Relaxed crystal structures

Mo3O8 (P21/m), relaxed in r2SCAN+U:
{"group": "P2_1/m", "cell": {"a": 3.865, "b": 19.514, "c": 4.066, "beta": 90.23}, "sites": [["Mo", "4f", 0.25, 0.0618, 0.1065], ["Mo", "2e", 0.3224, 0.25, 0.9151], ["O", "4f", 0.2486, 0.0603, 0.524], ["O", "4f", 0.2499, 0.9577, 0.9936], ["O", "4f", 0.2656, 0.1556, 0.0032], ["O", "2e", 0.2881, 0.25, 0.4947], ["O", "2e", 0.7756, 0.25, 0.9748]]}

Mo8O23 (P2/c), relaxed in r2SCAN+U:
{"group": "P2/c", "cell": {"a": 13.414, "b": 4.063, "c": 16.984, "beta": 106.32}, "sites": [["Mo", "4g", 0.9362, 0.5826, 0.0834], ["Mo", "4g", 0.8149, 0.4165, 0.254], ["Mo", "4g", 0.6855, 0.5896, 0.4206], ["Mo", "4g", 0.554, 0.5918, 0.5973], ["O", "4g", 0.9345, 0.0006, 0.0838], ["O", "4g", 0.8081, 0.9977, 0.2542], ["O", "4g", 0.6806, 0.0091, 0.4234], ["O", "4g", 0.5524, 0.012, 0.5929], ["O", "2c", 0, 0.5, 0], ["O", "4g", 0.8713, 0.4953, 0.1696], ["O", "4g", 0.7396, 0.5153, 0.3369], ["O", "4g", 0.5895, 0.5025, 0.4964], ["O", "4g", 0.4561, 0.5096, 0.6515], ["O", "4g", 0.6737, 0.5105, 0.6725], ["O", "4g", 0.8008, 0.5047, 0.5046], ["O", "4g", 0.9357, 0.4951, 0.3353]]}

Mo2O5 (C2/m), relaxed in r2SCAN+U:
{"group": "C2/m", "cell": {"a": 12.099, "b": 3.873, "c": 4.117, "beta": 90.66}, "sites": [["Mo", "4i", 0.1515, 0, 0.1078], ["O", "2a", 0, 0, 0], ["O", "4i", 0.1518, 0, 0.5195], ["O", "4i", 0.3177, 0, 0.9947]]}

Mo3O8 (Cmmm), relaxed in HSE06:
{"group": "Cmmm", "cell": {"a": 3.755, "b": 20.462, "c": 3.751}, "sites": [["Mo", "2a", 0, 0, 0], ["Mo", "4i", 0, 0.1834, 0], ["O", "2b", 0.5, 0, 0], ["O", "2d", 0, 0, 0.5], ["O", "4i", 0, 0.099, 0], ["O", "4i", 0, 0.2932, 0], ["O", "4j", 0, 0.1892, 0.5]]}

Mo3O8 (P21), relaxed in r2SCAN+U:
{"group": "P2_1", "cell": {"a": 5.585, "b": 18.344, "c": 6.929, "beta": 90.15}, "sites": [["Mo", "2a", 0.0012, 0, 0.0888], ["Mo", "2a", 0.0012, 0.3471, 0.2783], ["Mo", "2a", 0.0134, 0.1506, 0.4567], ["Mo", "2a", 0.4889, 0.2688, 0.9579], ["Mo", "2a", 0.4966, 0.4238, 0.6033], ["Mo", "2a", 0.498, 0.5726, 0.2277], ["O", "2a", 0.0004, 0.4142, 0.0949], ["O", "2a", 0.0033, 0.0967, 0.2468], ["O", "2a", 0.009, 0.7451, 0.5948], ["O", "2a", 0.2235, 0.2834, 0.0867], ["O", "2a", 0.2242, 0.626, 0.3932], ["O", "2a", 0.2308, 0.8782, 0.5729], ["O", "2a", 0.2349, 0.4565, 0.7332], ["O", "2a", 0.2477, 0.046, 0.9045], ["O", "2a", 0.2604, 0.3715, 0.4103], ["O", "2a", 0.2666, 0.7918, 0.8968], ["O", "2a", 0.271, 0.5412, 0.0727], ["O", "2a", 0.272, 0.9594, 0.2502], ["O", "2a", 0.2848, 0.1338, 0.5785], ["O", "2a", 0.4871, 0.3258, 0.7513], ["O", "2a", 0.4922, 0.5035, 0.4114], ["O", "2a", 0.4941, 0.6748, 0.1018]]}

Mo3O8 (P21/m), relaxed in r2SCAN+U:
{"group": "P2_1/m", "cell": {"a": 7.874, "b": 16.478, "c": 8.821, "beta": 89.66}, "sites": [["Mo", "2e", 0.2446, 0.25, 0.1947], ["Mo", "2e", 0.2899, 0.25, 0.5538], ["Mo", "2e", 0.7424, 0.25, 0.1971], ["Mo", "2e", 0.7894, 0.25, 0.5622], ["Mo", "4f", 0.2047, 0.634, 0.094], ["Mo", "4f", 0.2136, 0.5571, 0.6795], ["Mo", "4f", 0.2831, 0.0584, 0.3005], ["Mo", "4f", 0.2915, 0.134, 0.8957], ["O", "2e", 0.0068, 0.25, 0.5537], ["O", "2e", 0.0133, 0.25, 0.1923], ["O", "2e", 0.2562, 0.25, 0.9606], ["O", "2e", 0.4804, 0.25, 0.1961], ["O", "2e", 0.5075, 0.25, 0.5482], ["O", "2e", 0.7472, 0.25, 0.9638], ["O", "4f", 0.0063, 0.0613, 0.3206], ["O", "4f", 0.0131, 0.1325, 0.9064], ["O", "4f", 0.2452, 0.5272, 0.168], ["O", "4f", 0.2456, 0.1762, 0.3812], ["O", "4f", 0.2469, 0.6685, 0.3053], ["O", "4f", 0.2483, 0.0234, 0.8161], ["O", "4f", 0.2481, 0.6302, 0.8733], ["O", "4f", 0.2496, 0.509, 0.5005], ["O", "4f", 0.25, 0.6733, 0.614], ["O", "4f", 0.2523, 0.1308, 0.1221], ["O", "4f", 0.2541, 0.1674, 0.6874], ["O", "4f", 0.4928, 0.6298, 0.0962], ["O", "4f", 0.4989, 0.0617, 0.3195]]}

Mo3O8 (C2/m), relaxed in r2SCAN+U:
{"group": "C2/m", "cell": {"a": 9.988, "b": 5.691, "c": 6.081, "beta": 91.21}, "sites": [["Mo", "2a", 0, 0, 0], ["Mo", "4i", 0.3369, 0, 0.7154], ["O", "4i", 0.183, 0, 0.8545], ["O", "4i", 0.3109, 0, 0.4379], ["O", "8j", 0.066, 0.2458, 0.205]]}
